Relaxed surfaces of Ta2N3 (P-4m2)

Miller indices refer to the conventional cell with roughly a = 3.0 Å, c = 5.8 Å. A slab's termination, or an adsorbate's site, needn't be the most stable one. Unless it was free, the lattice is the bulk crystal's, which may come from another functional.

A (001) slab (6 N and 4 Ta atoms), relaxed in RPBE:
10
Lattice="2.9999 0 0 0 2.9999 0 0 0 24.9386" pbc="T T F"
N 1.5 0 7.425
Ta 0 1.5 8.048
N 1.5 1.5 9.549
Ta 1.5 0 11.047
N 0 1.5 11.642
N 1.5 0 13.297
Ta 0 1.5 13.891
N 1.5 1.5 15.389
Ta 1.5 0 16.891
N 0 1.5 17.514

A (001) slab with H added as an adsorbate (1 H, 24 N and 16 Ta atoms), relaxed in RPBE with the first 20 atoms held:
41
Lattice="5.9998 0 0 0 5.9998 0 0 0 24.9386" pbc="T T F"
N 1.5 0 6.175
N 4.5 0 6.175
N 1.5 3 6.175
N 4.5 3 6.175
Ta 0 1.5 6.798
Ta 3 1.5 6.798
Ta 0 4.5 6.798
Ta 3 4.5 6.798
N 1.5 1.5 8.299
N 4.5 1.5 8.299
N 1.5 4.5 8.299
N 4.5 4.5 8.299
Ta 1.5 0 9.797
Ta 4.5 0 9.797
Ta 1.5 3 9.797
Ta 4.5 3 9.797
N 0 1.5 10.392
N 3 1.5 10.392
N 0 4.5 10.392
N 3 4.5 10.392
N 1.501 0.009 12.037
N 4.499 0.009 12.037
N 1.501 2.99 12.037
N 4.499 2.99 12.037
Ta 0 1.5 12.635
Ta 0 4.5 12.62
Ta 3 4.5 12.634
Ta 3 1.5 12.665
N 1.491 4.5 14.103
N 4.509 4.5 14.104
N 1.467 1.5 14.157
N 4.533 1.5 14.157
Ta 1.531 3.032 15.579
Ta 4.469 3.032 15.58
Ta 1.532 5.97 15.579
Ta 4.469 5.97 15.58
N 0.001 4.5 16.243
N 3 4.5 16.212
N 3 1.5 16.268
N 0.001 1.501 16.379
H 0.002 1.502 17.409

A (001) slab with Cl added as an adsorbate (1 Cl, 24 N and 16 Ta atoms), relaxed in RPBE with the first 20 atoms held:
41
Lattice="5.9998 0 0 0 5.9998 0 0 0 24.9386" pbc="T T F"
N 1.5 0 6.175
N 4.5 0 6.175
N 1.5 3 6.175
N 4.5 3 6.175
Ta 0 1.5 6.798
Ta 3 1.5 6.798
Ta 0 4.5 6.798
Ta 3 4.5 6.798
N 1.5 1.5 8.299
N 4.5 1.5 8.299
N 1.5 4.5 8.299
N 4.5 4.5 8.299
Ta 1.5 0 9.797
Ta 4.5 0 9.797
Ta 1.5 3 9.797
Ta 4.5 3 9.797
N 0 1.5 10.392
N 3 1.5 10.392
N 0 4.5 10.392
N 3 4.5 10.392
N 1.5 3.015 11.985
N 1.5 5.988 12.04
N 4.5 3.01 12.065
N 4.5 5.993 12.078
Ta 0.005 1.523 12.627
Ta 2.995 1.523 12.627
Ta 0.012 4.482 12.672
Ta 2.988 4.482 12.672
N 1.5 1.549 14.045
N 1.5 4.43 14.142
N 4.5 1.48 14.16
N 4.5 4.52 14.199
Ta 1.5 2.858 15.529
Ta 4.5 0.051 15.651
Ta 4.5 2.999 15.695
N 3.003 1.366 16.301
N 5.997 1.366 16.301
N 3.003 4.357 16.38
N 5.997 4.357 16.38
Ta 1.5 5.759 16.582
Cl 1.5 5.839 18.891

A (001) slab (24 N and 16 Ta atoms), relaxed in RPBE with the first 20 atoms held:
40
Lattice="5.9998 0 0 0 5.9998 0 0 0 24.9386" pbc="T T F"
N 1.5 0 6.175
N 4.5 0 6.175
N 1.5 3 6.175
N 4.5 3 6.175
Ta 0 1.5 6.798
Ta 3 1.5 6.798
Ta 0 4.5 6.798
Ta 3 4.5 6.798
N 1.5 1.5 8.299
N 4.5 1.5 8.299
N 1.5 4.5 8.299
N 4.5 4.5 8.299
Ta 1.5 0 9.797
Ta 4.5 0 9.797
Ta 1.5 3 9.797
Ta 4.5 3 9.797
N 0 1.5 10.392
N 3 1.5 10.392
N 0 4.5 10.392
N 3 4.5 10.392
N 1.5 0.001 12.044
N 4.5 0.001 12.043
N 1.5 3.001 12.044
N 4.5 3.001 12.044
Ta 0 1.501 12.639
Ta 3 1.501 12.639
Ta 0 4.501 12.639
Ta 3 4.501 12.639
N 1.5 1.501 14.136
N 4.5 1.502 14.137
N 1.5 4.5 14.137
N 4.5 4.503 14.136
Ta 4.5 -0.001 15.64
Ta 1.5 2.998 15.64
Ta 4.5 3.001 15.639
Ta 1.5 5.999 15.639
N 0.001 1.507 16.262
N 2.999 1.507 16.262
N 3.001 4.507 16.263
N 5.999 4.507 16.263
